Relaxed surfaces of Sc4SbS2 (Cmcm)

Miller indices refer to the conventional cell with roughly a = 3.8 Å, b = 12.1 Å, c = 12.4 Å. A slab's termination, or an adsorbate's site, needn't be the most stable one. Unless it was free, the lattice is the bulk crystal's, which may come from another functional.

A (130) slab with S6Sc4 beyond the crystal's formula (S34Sb14Sc60), relaxed in r2SCAN:
108
Lattice="12.3592 0 0 0 16.6708 0 0 0 29.3299" pbc="T T F"
S 9.27 12.477 8.406
Sb 9.271 8.838 9.481
Sc 9.27 14.469 9.91
Sc 9.27 6.082 10.012
Sc 7.674 11.41 10.013
Sc 10.865 11.409 10.013
S 6.834 5.582 10.129
S 11.705 5.583 10.13
S 6.795 13.935 10.197
S 11.744 13.935 10.198
Sc 6.305 8.021 10.635
Sc 12.228 8.024 10.633
S 0.773 10.451 10.582
S 5.407 10.451 10.581
S 0.742 2.073 10.709
S 5.437 2.072 10.709
Sc 0.265 16.269 10.868
Sc 5.914 16.269 10.868
Sb 3.091 6.961 11.015
Sc 1.407 4.496 11.148
Sc 4.774 4.495 11.148
Sc 1.421 12.845 11.231
Sc 4.759 12.845 11.231
Sb 3.09 15.287 11.156
Sc 3.09 9.878 11.371
Sc 3.09 1.567 11.452
Sb 9.269 3.018 12.156
Sc 9.269 8.525 12.411
Sb 9.269 11.445 12.417
Sc 9.27 0.197 12.609
Sc 7.629 5.533 12.647
Sc 10.909 5.534 12.646
Sc 7.598 13.923 12.69
Sc 10.941 13.923 12.69
S 6.902 8.009 13.031
S 11.636 8.01 13.031
S 6.887 16.356 13.145
S 11.652 16.356 13.146
Sc 6.217 10.497 13.18
Sc 12.323 10.497 13.181
Sc 0.029 2.133 13.274
Sc 6.151 2.133 13.274
S 0.709 4.605 13.559
S 5.47 4.604 13.56
S 0.706 12.953 13.643
S 5.474 12.953 13.643
Sc 1.466 7.033 13.729
Sc 4.713 7.033 13.729
Sc 1.479 15.38 13.858
Sc 4.701 15.38 13.857
Sc 3.09 12.31 14.062
Sb 3.09 1.168 14.246
Sc 3.09 4.052 14.214
Sb 3.089 9.445 14.184
Sc 9.27 2.842 15.116
Sb 9.269 5.727 15.084
Sb 9.27 14.12 15.146
Sc 9.269 11.255 15.268
Sc 7.658 8.185 15.473
Sc 10.88 8.185 15.472
Sc 7.646 16.532 15.601
Sc 10.893 16.532 15.601
S 6.885 10.613 15.687
S 11.653 10.613 15.687
S 6.889 2.29 15.77
S 11.65 2.29 15.77
Sc 6.209 4.761 16.056
Sc 12.33 4.761 16.056
Sc 0.036 13.068 16.149
S 0.707 7.21 16.184
S 5.472 7.21 16.185
Sc 6.143 13.068 16.15
S 0.723 15.556 16.299
S 5.457 15.556 16.299
Sc 1.418 9.642 16.64
Sc 4.761 9.642 16.64
Sc 1.45 1.361 16.684
Sc 4.73 1.361 16.683
Sc 3.089 6.697 16.721
Sb 3.09 12.12 16.913
Sc 3.09 15.041 16.919
Sb 3.09 3.877 17.174
Sc 9.269 5.328 17.878
Sc 9.269 13.687 17.959
Sc 7.6 10.72 18.099
Sc 10.938 10.721 18.099
Sc 7.586 2.399 18.182
Sc 10.952 2.399 18.182
Sb 9.269 8.278 18.174
Sb 9.268 16.604 18.315
Sc 6.445 7.296 18.462
Sc 12.094 7.296 18.462
S 6.922 4.822 18.621
S 11.617 4.822 18.621
S 6.952 13.115 18.749
S 11.586 13.115 18.748
Sc 0.131 15.542 18.697
Sc 6.054 15.544 18.695
S 0.615 9.631 19.132
S 5.564 9.631 19.132
S 0.654 1.312 19.2
S 5.525 1.312 19.201
Sc 3.09 0.813 19.318
Sc 1.494 12.156 19.317
Sc 4.685 12.156 19.317
Sc 3.089 9.096 19.42
Sb 3.088 14.728 19.848
S 3.09 11.088 20.924

A (130) slab with S4Sc4 beyond the crystal's formula (S32Sb14Sc60), relaxed in r2SCAN:
106
Lattice="12.3592 0 0 0 16.6708 0 0 0 25.0168" pbc="T T F"
Sb 9.269 8.955 7.228
Sc 9.269 6.186 7.808
S 6.849 5.6 7.945
S 11.69 5.6 7.945
Sc 9.269 14.372 7.906
Sc 7.675 11.394 7.964
Sc 10.864 11.394 7.964
S 6.818 13.878 7.965
S 11.72 13.878 7.965
S 0.779 10.453 8.424
S 5.4 10.453 8.424
Sc 6.248 8.02 8.486
Sc 12.291 8.02 8.486
S 0.738 2.053 8.55
S 5.441 2.053 8.55
Sc 0.248 16.241 8.707
Sc 5.931 16.241 8.707
Sb 3.09 6.957 8.853
Sc 1.391 4.492 8.975
Sc 4.789 4.492 8.975
Sb 3.09 15.285 9
Sc 1.415 12.838 9.068
Sc 4.765 12.838 9.068
Sc 3.09 9.888 9.229
Sc 3.09 1.564 9.296
Sb 9.269 2.983 10.032
Sc 9.269 8.574 10.179
Sb 9.269 11.484 10.315
Sc 9.269 0.135 10.468
Sc 7.646 5.543 10.457
Sc 10.893 5.543 10.457
Sc 7.559 13.927 10.545
Sc 10.979 13.927 10.545
S 6.924 8.015 10.866
S 11.614 8.015 10.866
Sc 6.204 10.496 11.017
Sc 12.335 10.496 11.017
S 6.869 16.357 10.997
S 11.67 16.357 10.997
Sc 6.183 2.139 11.112
Sc 12.356 2.139 11.112
S 0.696 4.606 11.391
S 5.483 4.606 11.391
S 0.719 12.949 11.496
S 5.461 12.949 11.496
Sc 1.449 7.035 11.56
Sc 4.731 7.035 11.56
Sc 1.488 15.375 11.707
Sc 4.692 15.375 11.707
Sc 3.09 12.282 11.866
Sc 3.09 4.063 12.031
Sb 3.09 9.416 12.042
Sb 3.09 1.176 12.094
Sb 9.269 5.718 12.923
Sc 9.269 2.832 12.986
Sb 9.269 14.149 12.975
Sc 9.269 11.283 13.15
Sc 7.667 8.19 13.31
Sc 10.872 8.19 13.31
S 6.899 10.616 13.52
S 11.64 10.616 13.52
Sc 7.628 16.531 13.456
Sc 10.91 16.531 13.456
S 6.876 2.288 13.626
S 11.663 2.288 13.626
Sc 0.003 4.755 13.905
Sc 6.177 4.755 13.905
S 0.689 7.208 14.019
S 5.49 7.208 14.019
Sc 0.025 13.069 13.999
Sc 6.155 13.069 13.999
S 0.745 15.55 14.151
S 5.435 15.55 14.151
Sc 3.09 6.759 14.549
Sc 1.38 9.639 14.472
Sc 4.8 9.639 14.472
Sc 1.466 1.352 14.56
Sc 4.713 1.352 14.56
Sb 3.09 12.081 14.702
Sc 3.09 14.991 14.838
Sb 3.09 3.912 14.985
Sc 9.269 5.331 15.721
Sc 9.269 13.678 15.788
Sc 7.594 10.727 15.949
Sc 10.944 10.727 15.949
Sc 7.57 2.403 16.041
Sc 10.968 2.403 16.041
Sb 9.269 8.28 16.017
Sb 9.269 16.608 16.164
Sc 6.428 7.324 16.31
Sc 12.111 7.324 16.31
S 6.918 4.841 16.466
S 11.621 4.841 16.466
Sc 0.069 15.545 16.531
Sc 6.111 15.545 16.531
S 6.959 13.112 16.592
S 11.58 13.112 16.592
S 0.669 1.295 17.072
S 5.51 1.295 17.072
Sc 3.09 9.194 17.111
S 0.639 9.687 17.052
S 5.541 9.687 17.052
Sc 1.496 12.172 17.053
Sc 4.684 12.172 17.053
Sc 3.09 0.709 17.209
Sb 3.09 14.61 17.789

A (130) slab with S4Sc8 beyond the crystal's formula (S32Sb14Sc64), relaxed in r2SCAN:
110
Lattice="12.3592 0 0 0 16.6708 0 0 0 25.0168" pbc="T T F"
Sb 9.269 0.619 7.217
Sb 9.269 8.94 7.313
Sc 9.269 6.124 7.82
Sc 9.269 14.503 7.763
S 6.829 5.511 7.932
S 11.709 5.511 7.932
S 6.859 13.837 7.945
S 11.68 13.837 7.945
Sc 7.674 3.034 7.976
Sc 10.865 3.034 7.976
Sc 7.702 11.392 8.027
Sc 10.837 11.392 8.027
S 0.767 2.102 8.442
S 5.413 2.102 8.442
S 0.74 10.387 8.447
S 5.44 10.387 8.447
Sc 6.574 8.04 8.498
Sc 11.965 8.04 8.498
Sc 6.251 16.307 8.514
Sc 12.288 16.307 8.514
Sb 3.09 15.314 8.853
Sc 1.411 12.84 9.005
Sc 4.768 12.84 9.005
Sc 1.41 4.51 9.072
Sc 4.77 4.51 9.072
Sc 3.09 1.57 9.247
Sc 3.09 10.011 9.232
Sc 9.269 0.189 10.163
Sb 9.269 3.085 10.344
Sc 9.269 8.487 10.295
Sb 9.269 11.408 10.406
Sc 7.584 5.569 10.503
Sc 10.955 5.569 10.503
Sc 7.615 13.911 10.508
Sc 10.924 13.911 10.508
S 6.918 16.363 10.916
S 11.621 16.363 10.916
Sc 6.216 2.165 11.024
Sc 12.323 2.165 11.024
S 6.902 8.026 10.972
S 11.637 8.026 10.972
Sc 6.228 10.504 11.037
Sc 12.311 10.504 11.037
S 0.698 12.967 11.442
S 5.482 12.967 11.442
S 0.685 4.614 11.483
S 5.494 4.614 11.483
Sc 1.461 15.387 11.579
Sc 4.719 15.387 11.579
Sc 1.455 7.007 11.658
Sc 4.724 7.007 11.658
Sc 3.09 3.986 11.825
Sc 3.09 12.286 11.773
Sb 3.09 9.405 11.99
Sb 3.09 1.103 12.059
Sb 9.269 5.791 12.958
Sb 9.269 14.16 13.026
Sc 9.269 2.908 13.192
Sc 9.269 11.28 13.244
Sc 7.641 8.179 13.438
Sc 10.898 8.179 13.438
Sc 7.635 16.558 13.359
Sc 10.904 16.558 13.359
S 6.865 2.281 13.534
S 11.674 2.281 13.534
S 6.877 10.599 13.575
S 11.662 10.599 13.575
Sc 0.036 4.73 13.993
Sc 6.143 4.73 13.993
Sc 0.048 13.062 13.98
Sc 6.131 13.062 13.98
S 0.722 15.539 14.045
S 5.458 15.539 14.045
S 0.738 7.202 14.101
S 5.441 7.202 14.101
Sc 1.404 1.325 14.514
Sc 4.775 1.325 14.514
Sc 1.436 9.655 14.509
Sc 4.744 9.655 14.509
Sb 3.09 12.158 14.611
Sb 3.09 3.809 14.673
Sc 3.09 15.078 14.721
Sc 3.09 6.706 14.853
Sc 9.269 5.325 15.77
Sc 9.269 13.555 15.785
Sc 7.589 2.385 15.945
Sc 10.949 2.385 15.945
Sc 7.591 10.725 16.012
Sc 10.948 10.725 16.012
Sb 9.269 8.251 16.164
Sc 0.071 7.258 16.503
Sc 6.109 7.258 16.503
Sc 0.394 15.526 16.519
Sc 5.785 15.526 16.519
S 6.947 4.792 16.574
S 11.592 4.792 16.574
S 6.92 13.178 16.57
S 11.619 13.178 16.57
Sc 1.494 3.86 17.041
Sc 4.685 3.86 17.041
Sc 1.523 12.173 16.99
Sc 4.657 12.173 16.99
S 0.65 1.383 17.085
S 5.53 1.383 17.085
S 0.679 9.729 17.072
S 5.501 9.729 17.072
Sc 3.09 0.771 17.196
Sc 3.09 9.063 17.254
Sb 3.09 14.625 17.704
Sb 3.09 6.276 17.8

A (130) slab with S4Sc6 beyond the crystal's formula (S32Sb14Sc62), relaxed in r2SCAN:
108
Lattice="12.3592 0 0 0 16.6708 0 0 0 25.0168" pbc="T T F"
Sb 9.306 9.002 7.225
Sc 9.203 6.274 7.828
S 11.568 5.36 7.871
S 6.816 5.61 7.936
S 6.883 13.9 7.934
Sc 9.305 14.643 7.852
Sc 7.699 11.434 7.988
Sc 10.865 11.408 8.01
S 11.699 13.859 7.978
Sc 10.927 2.798 8.1
S 5.42 10.481 8.418
S 0.854 2.054 8.47
S 5.46 2.068 8.539
Sc 12.203 7.937 8.47
Sc 6.218 8.03 8.506
S 0.754 10.409 8.452
Sc 0.092 16.256 8.641
Sc 6.018 16.259 8.677
Sb 3.07 6.961 8.841
Sc 1.372 4.506 9.017
Sc 4.776 4.497 8.988
Sc 1.416 12.835 9.039
Sc 4.804 12.881 9.033
Sb 3.097 15.296 8.97
Sc 3.1 9.895 9.208
Sc 3.14 1.559 9.323
Sc 9.351 0.161 10.159
Sb 9.118 3.031 10.191
Sc 9.243 8.508 10.197
Sc 10.892 5.493 10.44
Sb 9.268 11.41 10.367
Sc 7.58 5.619 10.455
Sc 7.639 13.93 10.506
Sc 10.955 13.9 10.545
S 6.871 8.047 10.902
S 11.603 7.994 10.883
Sc 12.284 2.169 11.029
Sc 6.245 10.528 11.007
Sc 12.357 10.475 11.046
S 11.668 16.343 10.999
S 6.977 16.378 10.972
Sc 6.095 2.113 11.126
S 5.472 4.623 11.404
S 0.687 4.617 11.453
S 0.726 12.953 11.473
S 5.509 12.971 11.467
Sc 1.438 7.041 11.575
Sc 4.683 7.05 11.576
Sc 1.502 15.378 11.685
Sc 4.763 15.394 11.662
Sc 3.115 12.318 11.825
Sc 3.086 4.005 11.909
Sb 3.038 9.455 12.009
Sb 3.154 1.135 12.117
Sb 9.205 5.76 12.9
Sb 9.321 14.11 13.007
Sc 9.274 2.889 13.108
Sc 9.244 11.247 13.192
Sc 10.857 8.188 13.332
Sc 7.597 8.171 13.355
Sc 7.676 16.515 13.441
Sc 10.921 16.524 13.442
S 6.85 10.594 13.549
S 11.633 10.612 13.543
S 6.887 2.272 13.612
S 11.672 2.278 13.564
Sc 6.264 4.782 13.891
Sc 0.075 4.725 13.988
S 0.691 7.222 14.018
S 5.382 7.187 14.045
Sc 6.114 13.037 14.01
Sc 0.002 13.091 13.971
S 5.488 15.519 14.115
S 0.756 15.571 14.134
Sc 4.721 9.636 14.511
Sc 1.404 9.665 14.472
Sc 4.779 1.275 14.562
Sc 1.467 1.401 14.576
Sb 3.091 12.155 14.65
Sb 3.241 3.864 14.825
Sc 3.116 15.058 14.82
Sc 3.008 6.734 14.858
Sc 9.219 5.335 15.694
Sc 9.259 13.671 15.809
Sc 7.583 2.397 16.029
Sc 10.987 2.388 16
Sb 9.262 8.269 16.047
Sc 7.555 10.684 15.984
Sc 10.943 10.731 15.978
Sb 9.289 16.604 16.176
Sc 6.341 7.307 16.339
Sc 12.267 7.309 16.376
S 6.899 4.826 16.478
S 11.505 4.841 16.546
Sc 6.141 15.535 16.51
Sc 0.156 15.628 16.547
S 6.939 13.084 16.599
S 11.605 13.156 16.565
Sc 1.432 4.097 16.917
S 0.66 9.707 17.039
Sc 4.66 12.131 17.029
Sc 1.495 12.158 17.007
S 5.543 1.284 17.08
S 0.791 1.535 17.146
S 5.477 9.666 17.083
Sc 3.156 0.62 17.188
Sc 3.054 8.922 17.165
Sb 3.053 14.563 17.791

A (130) slab with S4Sc2 beyond the crystal's formula (S32Sb14Sc58), relaxed in r2SCAN:
104
Lattice="8.3354 0 0 0 24.7184 0 0 0 25.0168" pbc="T T F"
Sb 7.749 9.209 7.289
Sc 2.197 9.216 7.813
S 2.565 19.047 7.867
S 2.863 6.827 8.033
Sc 5.321 10.775 8.012
S 2.863 11.613 7.95
S 2.573 24.276 7.965
Sc 5.31 7.674 8.057
S 6.267 13.033 8.428
S 6.267 17.678 8.407
Sc 0.381 12.188 8.52
S 6.255 0.885 8.593
S 6.256 5.459 8.619
Sc 0.381 6.275 8.632
Sc 0.432 18.031 8.56
Sc 0.419 0.51 8.681
Sc 3.82 17.095 8.832
Sb 1.403 15.294 8.884
Sc 3.822 1.479 9.005
Sb 1.365 3.244 9.022
Sc 3.862 13.681 9.012
Sc 3.857 4.809 9.195
Sc 6.769 15.351 9.218
Sc 6.77 3.179 9.467
Sb 5.341 21.639 9.934
Sc 8.172 9.258 10.244
Sc 2.814 20.005 10.178
Sc 2.805 23.3 10.264
Sb 5.279 9.241 10.436
Sc 2.776 10.902 10.524
Sc 2.771 7.596 10.597
Sc 8.1 21.647 10.576
S 0.356 19.235 10.77
S 0.326 11.606 10.937
S 0.334 24.046 10.876
S 0.296 6.925 11.025
Sc 6.187 12.311 11.039
Sc 6.225 18.458 10.965
Sc 6.217 0.103 11.156
Sc 6.151 6.244 11.222
S 3.709 17.865 11.24
S 3.715 0.69 11.397
S 3.715 13.038 11.451
S 3.716 5.486 11.61
Sc 1.29 13.789 11.618
Sc 1.304 17.042 11.564
Sc 1.314 1.501 11.679
Sc 1.291 4.754 11.726
Sc 4.34 15.453 11.741
Sb 7.214 15.446 12.001
Sc 4.286 3.078 12.133
Sb 7.212 3.087 12.283
Sb 2.565 21.631 12.734
Sc 5.49 21.641 12.884
Sb 2.563 9.273 13.016
Sc 5.436 9.266 13.275
Sc 0.15 19.964 13.291
Sc 0.127 23.218 13.338
Sc 0.151 10.929 13.398
S 6.06 19.232 13.407
Sc 0.137 7.676 13.453
S 6.062 11.681 13.566
S 6.061 24.029 13.62
S 6.068 6.853 13.777
Sc 3.625 18.475 13.795
Sc 3.559 24.615 13.861
Sc 3.589 12.407 13.978
S 1.145 17.794 13.992
S 1.107 0.672 14.141
Sc 3.551 6.26 14.051
S 1.115 13.112 14.08
S 1.085 5.483 14.247
Sc 1.677 3.072 14.44
Sc 7.006 17.122 14.419
Sc 7 13.816 14.493
Sb 4.497 15.478 14.581
Sc 6.971 1.418 14.753
Sc 6.963 4.713 14.839
Sc 1.604 15.46 14.773
Sb 4.435 3.08 15.083
Sc 3.007 21.539 15.55
Sc 3.008 9.368 15.799
Sc 5.919 19.91 15.822
Sc 5.915 11.037 16.005
Sb 0.076 21.474 15.995
Sc 5.954 23.24 16.012
Sb 0.037 9.424 16.133
Sc 5.957 7.623 16.185
Sc 1.022 24.209 16.336
Sc 1.06 18.444 16.385
S 3.52 19.259 16.398
S 3.521 23.833 16.424
Sc 1.009 6.687 16.457
Sc 1.06 12.531 16.497
S 3.509 7.04 16.61
S 3.51 11.685 16.589
Sc 4.455 13.944 17.004
Sc 4.467 17.044 16.959
S 6.913 17.891 16.984
S 7.203 0.442 17.051
S 7.211 5.671 17.149
S 6.913 13.106 17.066
Sc 7.579 15.502 17.204
Sb 2.027 15.509 17.727

A (130) slab with S6Sc2 beyond the crystal's formula (S34Sb14Sc58), relaxed in r2SCAN:
106
Lattice="8.3354 0 0 0 24.7184 0 0 0 29.3299" pbc="T T F"
S 4.304 9.208 8.37
Sb 7.847 9.226 9.545
Sc 2.286 9.225 9.852
Sc 5.319 10.795 10.008
S 2.573 19.061 10.047
Sc 5.311 7.665 10.051
S 2.574 24.254 10.123
S 2.819 11.669 10.215
S 2.82 6.795 10.283
S 6.251 13.052 10.574
S 6.266 17.692 10.586
S 6.257 0.875 10.748
S 6.248 5.446 10.734
Sc 0.338 12.165 10.68
Sc 0.434 18.052 10.727
Sc 0.422 0.497 10.832
Sc 0.345 6.303 10.777
Sc 3.821 17.11 11.018
Sb 1.399 15.319 11.058
Sc 3.821 1.46 11.154
Sb 1.367 3.228 11.172
Sc 3.862 13.727 11.208
Sc 3.861 4.777 11.35
Sc 6.771 15.36 11.373
Sc 6.774 3.176 11.604
Sb 5.339 21.632 12.099
Sc 2.815 20.003 12.365
Sc 2.805 23.294 12.428
Sb 5.258 9.246 12.476
Sc 8.161 9.257 12.477
Sc 2.789 10.903 12.715
Sc 8.094 21.646 12.74
Sc 2.781 7.601 12.769
S 0.354 19.237 12.94
S 0.335 24.043 13.033
S 0.331 11.616 13.09
Sc 6.224 18.467 13.146
S 0.304 6.912 13.169
Sc 6.188 12.312 13.191
Sc 6.222 0.105 13.313
Sc 6.152 6.246 13.346
S 3.714 17.864 13.428
S 3.718 0.685 13.551
S 3.722 13.048 13.621
S 3.72 5.482 13.746
Sc 1.309 17.045 13.731
Sc 1.318 1.496 13.83
Sc 1.294 13.801 13.786
Sc 1.294 4.742 13.88
Sc 4.336 15.458 13.982
Sb 7.208 15.448 14.157
Sc 4.289 3.076 14.28
Sb 7.212 3.078 14.424
Sb 2.564 21.64 14.906
Sc 5.488 21.643 15.049
Sb 2.569 9.271 15.173
Sc 5.44 9.26 15.348
Sc 0.147 19.977 15.45
Sc 0.147 10.917 15.544
Sc 0.123 23.222 15.499
Sc 0.132 7.673 15.599
S 6.056 19.236 15.584
S 6.055 11.671 15.709
S 6.058 24.033 15.778
S 6.062 6.854 15.902
Sc 3.625 18.472 15.984
Sc 3.555 24.613 16.017
Sc 3.588 12.406 16.139
Sc 3.552 6.251 16.184
S 1.11 13.102 16.24
S 1.137 17.807 16.161
S 1.106 0.675 16.297
S 1.086 5.481 16.39
Sc 1.683 3.072 16.59
Sc 6.987 13.815 16.615
Sc 6.996 17.117 16.561
Sc 6.971 1.424 16.902
Sc 1.616 15.462 16.853
Sb 4.518 15.473 16.854
Sc 6.961 4.715 16.964
Sb 4.438 3.086 17.231
Sc 3.002 21.543 17.726
Sc 3.005 9.358 17.957
Sc 5.916 19.941 17.98
Sc 5.915 10.992 18.122
Sb 0.074 21.49 18.158
Sc 5.955 23.258 18.176
Sc 5.956 7.609 18.312
Sb 0.042 9.399 18.271
Sc 1.018 24.221 18.498
Sc 1.007 6.667 18.603
Sc 1.103 12.553 18.65
Sc 1.096 18.415 18.553
S 3.529 19.273 18.596
S 3.519 23.843 18.582
S 3.51 7.027 18.744
S 3.525 11.666 18.756
S 6.957 17.923 19.047
S 6.958 13.049 19.115
S 7.202 0.464 19.207
S 7.203 5.658 19.283
Sc 4.458 13.924 19.322
Sc 4.466 17.053 19.279
Sc 7.49 15.494 19.478
Sb 1.929 15.492 19.785
S 5.472 15.511 20.96
